Relaxed structures: amorphous Ge52Zr30Ti18 oxide

A learned potential made each cell by melting and quenching, and DFT then relaxed it at 0 K.

A cell of the glass, with its volume free (Ge17O66Ti6Zr10), relaxed in r2SCAN+rVV10:
99
Lattice="11.0058 0 0 0 11.0058 0 0 0 11.0058" pbc="T T T"
O 2.909 4.219 0.147
O 8.501 2.922 0.162
Ge 2.89 1.55 0.397
Ti 9.523 9.874 0.398
O 10.271 0.745 0.528
O 1.575 6.642 0.477
O 4.441 6.53 0.609
O 0.043 4.347 1.008
Ti 8.426 1.46 1.243
O 1.973 0.289 1.317
O 6.548 1.436 1.333
O 6.863 7.293 1.43
Zr 1.177 8.17 1.611
Zr 4.844 8.243 1.553
O 5.343 10.27 1.645
O 3.708 1.906 2.019
O 3.005 8.673 1.968
O 8.315 10.498 2.049
O 10.309 9.108 2.088
Ge 10.29 5.095 2.398
O 8.573 5.284 2.414
O 9.166 1.979 2.806
O 0.06 6.673 2.767
Ge 2.139 1.098 2.905
Zr 5.367 0.802 2.953
Ge 9.017 9.438 3.225
O 1.434 2.642 3.257
Zr 7.109 6.264 3.348
O 5.574 5.038 3.527
O 0.597 0.304 3.637
O 5.459 7.779 3.586
O 8.148 8.126 3.938
O 3.364 0.355 4.049
O 6.384 2.13 4.045
O 10.724 4.439 3.957
O 1.246 8.499 3.954
Zr 10.613 2.436 4.112
O 2.331 5.936 4.188
Ge 0.833 6.755 4.422
O 6.056 10.473 4.352
Zr 4.001 4.972 4.709
Ge 0.542 9.933 4.702
O 9.794 9.752 4.849
Ge 5.62 8.897 4.962
O 7.888 6.043 5.274
Ge 7.305 2.409 5.427
O 8.887 3.143 5.393
O 3.535 3.205 5.495
O 3.976 9.065 5.606
O 10.732 6.991 5.728
Ge 3.192 10.596 5.684
O 0.058 1.772 5.988
Zr 8.66 8.029 6.128
O 1.506 10.254 6.115
O 4.527 6.024 6.262
O 6.605 8.311 6.282
O 6.57 3.753 6.354
Zr 8.445 4.841 6.729
O 3.789 0.708 6.862
O 7.327 1.37 6.909
Ge 3.388 2.422 7.036
O 10.469 4.44 7.097
O 1.898 6.118 7.082
O 8.725 9.663 7.233
Ti 0.132 2.74 7.443
Ge 3.529 6.467 7.628
O 9.129 6.602 7.586
O 1.877 2.806 7.803
Ti 0.201 6.225 7.82
Ti 6.358 2.7 8.062
O 4.602 2.915 8.17
O 3.93 8.085 8.167
O 0.51 8.022 8.308
Zr 8.213 0.07 8.489
O 7.631 4.054 8.614
O 6.395 10.154 8.726
O 10.199 1.827 8.802
O 3.965 5.416 8.943
Ti 5.547 8.534 8.894
Ge 0.474 9.439 9.243
O 1.357 10.969 9.238
O 0.582 5.266 9.349
O 6.763 1.585 9.377
O 6.596 7.148 9.422
O 9.913 10.266 9.416
Ge 0.233 1.124 10.098
O 4.166 1.049 10.376
Ge 7.571 4.147 10.406
O 1.468 2.296 10.599
Ge 4.342 5.144 10.62
O 5.103 9.064 10.565
O 8.487 5.596 10.71
O 8.003 10.953 10.707
Zr 5.873 0.074 10.752
O 5.837 4.187 10.756
O 8.792 8.339 10.827
Ge 7.62 7.089 10.864
Ge 1.298 5.012 10.951
O 0.417 9.126 10.979

A cell of the glass, with its volume free (Ge17O66Ti6Zr10), relaxed in r2SCAN+rVV10:
99
Lattice="10.8555 0 0 0 10.8555 0 0 0 10.8555" pbc="T T T"
O 1.104 7.986 0.076
Zr 10.129 9.216 0.114
O 4.03 9.529 0.121
Ti 5.26 10.776 0.434
O 8.013 5.392 0.519
O 3.621 6.852 0.496
Zr 10.17 1.747 0.734
O 3.443 3.695 1.003
O 9.05 10.667 0.965
Zr 1.484 4.037 1.156
O 6.3 2.943 1.297
Ge 4.595 2.555 1.575
O 10.297 3.779 1.59
Ge 6.835 4.574 1.555
O 1.337 1.786 1.703
O 9.978 7.722 1.704
O 6.442 10.417 1.687
O 4.019 0.868 1.804
O 0.928 9.728 1.762
O 5.524 5.597 1.935
O 0.887 5.951 1.879
Ge 0.957 7.851 1.995
Ti 2.125 0.252 2.12
Ti 4.329 6.91 2.241
Zr 9.753 5.531 2.459
Ti 7.983 0.046 2.569
O 9.626 1.363 2.761
O 2.611 7.9 2.763
O 7.903 4.389 2.948
O 5.392 8.146 3.011
O 2.002 4.06 3.347
O 4.829 3.212 3.359
O 7.14 1.359 3.491
O 8.518 9.55 3.662
O 2.127 0.085 3.884
Ge 3.605 4.327 3.948
O 3.844 6.062 3.906
O 0.395 8.066 3.89
O 8.688 6.805 3.963
O 10.436 4.817 4.205
Ge 9.568 8.349 4.337
Ge 10.047 1.774 4.411
Zr 7.059 3.105 4.409
O 5.687 10.261 4.63
Ge 5.59 8.521 4.694
Zr 2.288 7.67 4.83
O 0.797 2.286 4.896
O 10.336 0.15 5.125
O 8.843 2.786 5.16
Ti 0.948 4.309 5.212
O 6.614 4.904 5.326
Ge 7.708 6.223 5.41
Ti 1.454 0.363 5.587
O 3.282 3.906 5.649
O 1.617 6.046 5.561
O 6.86 7.763 5.596
O 4.147 8.202 5.686
O 5.542 2.12 5.786
Ge 6.073 0.395 6.014
O 9.743 8.572 6.099
O 1.95 9.385 6.119
O 7.76 0.509 6.205
O 2.903 1.188 6.327
Ge 3.947 2.545 6.524
O 8.962 6.064 6.588
O 0.623 3.92 7.002
Zr 9.325 10.489 6.982
O 0.417 0.591 7.342
O 5.056 10.734 7.299
Zr 3.672 9.342 7.495
Zr 9.364 7.482 7.924
O 7.938 9.056 7.853
O 4.097 3.118 8.158
O 6.745 2.059 8.456
O 5.243 8.472 8.608
O 9.133 0.574 8.736
O 0.215 6.489 8.66
O 7.421 6.684 8.653
O 10.689 9.191 8.684
Zr 0.128 4.29 8.833
O 2.587 10.388 8.764
Ge 0.89 10.649 8.828
O 3.01 7.578 8.906
O 9.017 4.461 8.982
Ge 5.424 2.861 9.265
Ge 7.008 8.519 9.353
Ge 7.722 1.069 9.553
Ge 7.607 5.236 9.622
Ge 1.636 6.84 9.733
O 6.022 4.452 9.763
O 6.671 10.495 9.919
O 1.669 5.134 10.149
O 8.702 8.219 10.063
Ge 4.426 7.933 10.198
O 0.489 2.936 10.285
O 0.369 0.211 10.444
O 4.881 1.75 10.53
O 8.359 2.133 10.785
O 6.127 7.813 10.782

A cell of the glass, with its volume free (Ge18O68Ti6Zr10), relaxed in r2SCAN+rVV10:
102
Lattice="11.2216 0 0 0 11.2216 0 0 0 11.2216" pbc="T T T"
O 9.09 4.632 0.124
O 2.306 9.733 0.389
O 4.156 6.101 0.496
Zr 0.999 0.339 0.831
Ti 6.895 10.014 0.898
O 4.353 2.256 1.002
Ti 7.622 4.018 1.083
O 6.45 8.077 1.244
O 1.366 6.573 1.327
O 9.181 7.136 1.556
Ge 3.052 6.434 1.797
O 5.72 11.052 1.752
O 0.381 1.827 1.986
Ge 7.548 7.006 2.134
O 3.008 0.066 2.181
Ge 4.508 0.996 2.177
O 7.014 5.341 2.185
O 3.602 8.113 2.183
O 8.207 9.839 2.17
O 7.867 2.692 2.349
Ge 2.598 9.523 2.289
O 0.811 9.983 2.39
Zr 10.926 6.65 2.483
O 3.307 5.303 3.102
O 10.151 5.053 3.214
O 4.483 1.963 3.616
Ge 0.31 2.107 3.67
Ti 9.072 9.446 3.708
O 7.629 7.688 3.796
O 10.44 8.227 3.764
O 10.133 10.855 4.044
Ge 8.131 2.614 4.074
O 1.157 6.562 4.15
O 2.389 9.555 4.163
Ge 0.708 10.414 4.201
O 9.916 2.386 4.343
O 0.871 3.64 4.297
O 1.27 0.873 4.475
O 4.826 10.898 4.731
Zr 2.401 4.955 4.811
O 7.224 1.325 4.852
O 8.178 4.068 5.038
Zr 10.198 4.469 5.135
Ti 3.929 1.374 5.242
O 4.291 7.903 5.342
Ge 8.149 7.359 5.465
Ti 3.872 9.637 5.5
O 3.073 3.021 5.618
O 9.625 6.437 5.625
O 8.59 9.106 5.637
Zr 0.4 7.493 5.801
O 0.377 9.6 5.753
O 2.901 0.009 6.321
O 0.643 5.339 6.303
O 3.799 5.419 6.262
O 6.869 6.65 6.378
Ge 6.89 1.339 6.606
O 5.134 1.885 6.573
O 9.23 0.859 6.711
O 2.012 7.687 6.973
Zr 9.982 10.253 6.999
O 10.38 3.484 7.239
Zr 3.931 7.292 7.234
O 4.505 9.337 7.335
Zr 3.971 3.657 7.399
O 10.385 8.146 7.46
O 6.707 11.072 7.508
O 7.597 2.645 7.553
Ge 2.034 0.256 7.824
Ge 9.289 2.236 7.824
O 0.353 0.035 7.895
O 5.742 4.353 7.856
Ge 6.758 5.731 7.897
O 2.535 1.931 8.133
Ti 0.565 4.625 8.173
O 2.356 4.613 8.189
O 8.363 5.456 8.542
O 5.608 6.886 8.634
Zr 5.308 10.5 8.817
O 9.271 10.073 8.851
O 2.919 10.496 9.044
O 11.216 6.046 9.09
Ge 10.681 7.712 9.112
O 9.433 1.734 9.489
O 0.61 3.418 9.642
O 3.492 7.851 9.56
O 5.198 1.056 9.668
Ge 2.171 2.705 9.736
O 3.84 3.428 9.798
O 0.64 8.794 9.766
Ge 2.33 9.058 9.989
Ge 9.262 0.08 10.084
O 9.289 7.544 10.153
Ge 8.597 5.925 10.255
O 5.772 9.37 10.418
Ge 5.085 2.467 10.665
Zr 5.343 7.307 10.706
O 2.105 1.363 10.808
O 6.949 6.105 10.795
O 6.558 3.31 11.002
O 7.761 11.111 10.962
O 10.587 11.084 11.171

A cell of the glass, with its volume free (Ge17O66Ti6Zr10), relaxed in r2SCAN+rVV10:
99
Lattice="11.0084 0 0 0 11.0084 0 0 0 11.0084" pbc="T T T"
O 0.521 4.718 0.016
O 5.968 7.724 0.237
O 9.531 8.435 0.35
O 10.034 0.513 0.481
Ge 7.652 8.282 0.544
Ge 3.112 1.729 0.622
O 4.759 2.393 0.578
O 6.329 4.384 0.789
Zr 10.387 6.281 0.772
O 2.543 3.4 0.994
O 8.174 6.562 1.011
O 1.122 7.496 0.961
O 9.257 2.747 1.513
Ge 5.944 10.532 1.604
Zr 4.532 4.344 1.737
O 7.286 9.406 1.825
O 2.766 0.908 2.093
O 0.747 10.023 2.121
Ge 10.607 0.304 2.177
O 6.695 1.009 2.242
O 10.359 4.836 2.554
O 10.516 7.241 2.703
O 3.109 5.43 2.783
O 5.592 6.31 2.847
Ti 1.123 8.398 2.818
O 4.771 10.121 2.834
O 0.201 1.758 2.955
O 2.938 8.161 2.974
Ti 9.938 3.065 3.093
O 9.238 10.804 3.14
O 4.864 3.351 3.328
Ge 3.944 6.806 3.413
Ge 7.825 0.76 3.519
Ti 3.516 0.194 3.601
Ge 10.337 5.994 3.95
O 8.333 2.38 3.971
O 0.635 8.41 4.541
O 8.759 5.88 4.644
Zr 6.792 6.469 4.596
O 7.661 8.289 4.572
O 4.394 1.341 4.759
O 2.41 10.452 4.757
O 0.737 5.671 4.98
O 7.192 11.002 4.984
Ti 5.118 3.246 5.11
O 10.093 3.635 5.134
O 6.573 4.433 5.055
O 4.603 6.989 5.07
Ge 8.096 9.583 5.59
O 9.777 10.17 5.849
Zr 8.129 3.217 5.98
Ge 0.395 4.327 6.118
Zr 1.276 9.388 6.123
O 6.285 2.215 6.207
O 5.17 9.54 6.164
O 3.983 3.997 6.339
Zr 5.072 0.506 6.527
O 1.388 3.038 6.644
O 6.533 6.743 6.683
Ti 4.579 7.947 6.733
O 2.876 8.384 6.838
O 9.089 1.737 6.88
O 0.719 0.212 7.232
Ge 9.954 0.303 7.221
O 0.15 8.185 7.299
O 7.757 9.326 7.277
O 3.474 0.996 7.475
O 8.085 4.448 7.522
O 10.917 5.176 7.589
Ge 7.524 6.024 7.92
Ge 4.077 4.341 8.054
Ge 10.577 6.803 8.093
Zr 1.75 1.81 8.248
O 4.218 6.087 8.166
O 6.121 0.272 8.41
O 8.872 7.005 8.461
O 5.437 8.447 8.551
Ge 6.737 9.642 8.641
O 5.21 3.267 8.832
O 9.409 10.851 8.804
O 2.532 3.893 8.978
O 0.043 2.234 9.282
O 6.633 5.895 9.48
O 0.298 6.919 9.723
Zr 5.89 1.737 9.974
Zr 4.632 7.11 9.964
O 3.028 8.279 9.999
O 0.553 9.695 10.017
O 2.586 1.225 10.089
O 7.78 2.139 10.054
O 7.757 9.403 10.059
Ti 9.818 10.04 10.35
Ge 1.375 8.216 10.378
Zr 9.601 2.679 10.522
Ge 2.182 4.501 10.647
O 9.08 4.738 10.557
O 3.594 5.547 10.925
Ge 7.463 5.298 10.958
O 5.489 10.919 10.988

A cell of the glass, with its volume free (Ge17O66Ti6Zr10), relaxed in r2SCAN+rVV10:
99
Lattice="10.8172 0 0 0 10.8172 0 0 0 10.8172" pbc="T T T"
O 10.441 3.042 0.166
O 0.61 6.722 0.215
O 4.26 2.094 0.432
O 7.429 2.895 0.403
Ti 6.998 4.669 0.372
Zr 10.149 5.073 0.387
Ge 4.452 8.959 0.509
O 3.276 7.74 0.886
Ge 8.665 9.91 1.072
O 1.202 0.857 1.245
O 7.142 0.033 1.381
O 9.396 0.792 1.352
Ti 3.984 5.882 1.397
O 5.496 4.671 1.545
O 10.135 8.937 1.627
Ge 7.712 1.698 1.692
Ti 10.706 2.217 1.723
Ti 1.341 8.007 1.81
O 8.551 5.159 1.892
Ti 4.635 2.852 1.985
O 4.969 9.596 2.046
O 3.17 4.168 2.083
O 0.347 4.336 2.051
O 7.785 8.486 2.297
O 2.364 6.404 2.432
O 1.9 9.415 2.644
O 6.177 2.063 2.673
O 8.954 2.632 2.717
Ge 1.75 4.819 2.937
O 5.407 6.951 3.001
Ge 6.127 8.627 2.964
O 3.771 1.715 3.179
O 0.12 7.192 3.177
Ge 9.466 8.279 3.194
Zr 2.071 0.487 3.448
O 0.901 2.252 3.415
Ge 8.662 4.286 3.389
O 9.452 9.834 3.996
Zr 5.301 0.74 4.423
O 7.26 4.201 4.377
O 9.962 4.563 4.515
O 8.811 7.19 4.479
O 5.96 9.387 4.497
O 4.479 4.759 4.557
O 1.58 4.935 4.63
O 7.275 0.936 4.74
Ge 5.039 6.405 4.712
O 3.501 10.486 4.653
O 0.834 0.254 5.055
O 3.74 7.42 5.232
O 9.442 2.162 5.435
Zr 0.563 3.055 5.44
Zr 10.767 6.325 5.368
Zr 8.986 0.151 5.495
O 5.372 2.495 5.734
O 2.597 2.692 5.683
O 0.568 8.169 5.745
O 6.386 6.714 5.809
Zr 7.523 2.859 5.869
Ge 4.008 3.659 5.897
Ge 7.932 7.525 6.049
Zr 3.996 9.124 6.23
Ge 0.879 9.802 6.303
O 8.154 9.203 6.502
O 5.247 10.772 6.48
O 0.598 4.906 6.755
O 9.112 6.392 6.764
O 10.279 10.455 7.104
O 2.348 9.693 7.2
O 7.727 1.14 7.314
O 4.004 4.679 7.337
O 0.336 2.427 7.419
O 7.752 3.973 7.408
Ge 6.173 0.563 7.819
O 4.791 8.273 7.884
Ge 0.458 3.92 8.229
O 7.482 7.523 8.306
Zr 8.127 5.534 8.509
O 10.441 8.104 8.637
Zr 9.073 9.574 8.615
O 5.034 1.601 8.68
O 2.231 6.953 8.686
Ti 3.153 5.376 8.82
O 6.764 10.067 8.851
Ge 6.116 8.398 8.961
O 10.047 4.817 9.093
O 1.884 4.186 9.233
O 2.179 1.058 9.493
O 6.395 4.918 9.56
Ge 0.989 7.753 9.619
O 10.278 0.035 9.699
Ge 3.882 1.078 9.883
O 4.176 10.19 10.162
Ge 1.002 0.116 10.432
O 8.418 9.067 10.416
O 3.842 5.495 10.505
O 8.403 5.857 10.528
O 5.726 7.951 10.619
O 1.456 9.173 10.65

A cell of the glass, with its volume free (Ge18O68Ti6Zr10), relaxed in r2SCAN+rVV10:
102
Lattice="11.1007 0 0 0 11.1007 0 0 0 11.1007" pbc="T T T"
Ge 8.864 1.436 0.232
O 10.667 4.903 0.19
O 2.498 6.045 0.168
Ge 5.926 10.885 0.246
O 5.581 5.771 0.27
O 0.377 8.004 0.435
O 8.475 3.185 0.527
O 8.01 5.556 0.468
O 8.84 8.259 0.489
O 4.176 11.002 0.502
Zr 6.857 7.519 0.769
Zr 6.437 3.931 0.879
O 6.81 1.058 1.064
O 6.606 9.583 1.186
O 9.133 0.026 1.289
O 4.516 7.772 1.362
O 0.913 10.579 1.441
Zr 10.541 9.33 1.54
Zr 2.535 0.572 1.839
Zr 9.607 4.621 1.992
O 4.937 3.586 2.08
O 1.505 2.248 2.16
O 9.926 2.774 2.625
Ti 7.578 10.853 2.582
O 9.865 6.627 2.654
O 7.157 7.159 2.655
O 7.568 4.36 2.859
Ge 3.724 7.931 2.941
O 8.866 9.397 3.011
O 3.026 9.588 3.022
O 3.929 1.156 3.188
O 0.354 4.75 3.182
O 2.372 6.906 3.254
O 7.726 1.376 3.376
Ge 4.264 2.81 3.508
Ge 1.219 3.232 3.528
O 0.328 8.698 3.53
Ti 8.602 7.69 3.576
O 6.366 10.25 3.822
Zr 0.517 6.625 4.049
Ti 9.214 2.049 4.115
O 2.832 3.679 4.096
O 1.358 0.187 4.225
Ge 1.707 9.576 4.23
O 4.855 7.857 4.258
Ge 6.916 4.02 4.471
O 5.555 2.961 4.711
O 9.711 0.469 4.833
O 0.151 2.521 4.781
Ge 5.926 9.047 4.985
O 9.546 6.927 5.104
O 7.494 8.171 5.17
O 8.401 3.386 5.267
O 6.356 5.487 5.277
Ti 0.258 0.797 5.557
O 1.223 6.295 5.821
O 2.102 9.103 5.837
Ge 8.242 7.045 6.425
O 5.445 9.526 6.56
O 3.895 6.536 6.707
O 2.674 3.975 6.795
Ge 5.476 5.786 6.79
O 10.932 10.318 6.845
O 1.407 1.451 6.857
O 11.008 4.081 6.967
O 8.448 5.432 7.035
Ge 2.352 5.707 7.006
Ti 9.273 3.801 7.13
O 9.548 1.863 7.295
O 6.486 7.133 7.337
Ge 1.322 3.09 7.443
O 7.969 10.734 7.402
O 6.821 2.297 7.587
O 8.993 8.165 7.586
Ge 9.46 9.861 7.643
Zr 1.653 9.581 7.786
O 5.323 4.588 8.03
Ge 8.126 1.259 8.122
Zr 5.5 8.815 8.445
O 3.571 9.804 8.416
O 4.16 1.888 8.508
Ge 5.531 2.957 8.591
O 1.741 5.714 8.615
O 1.038 8.162 8.84
O 8.907 3.748 8.957
O 1.496 0.09 9.169
O 1.147 3.018 9.173
O 9.751 9.711 9.399
Zr 3.612 0.361 9.606
O 9.742 6.602 9.553
O 5.692 10.618 9.607
O 4.474 7.606 9.686
O 7.143 8.156 9.73
O 8.064 0.95 9.832
Ge 8.929 8.192 9.807
Ge 0.936 1.547 10.075
Ti 9.173 4.941 10.246
Zr 0.839 6.603 10.195
O 5.903 3.09 10.282
O 10.539 1.675 10.831
O 2.43 1.463 11.01
Ge 4.063 6.649 11.079
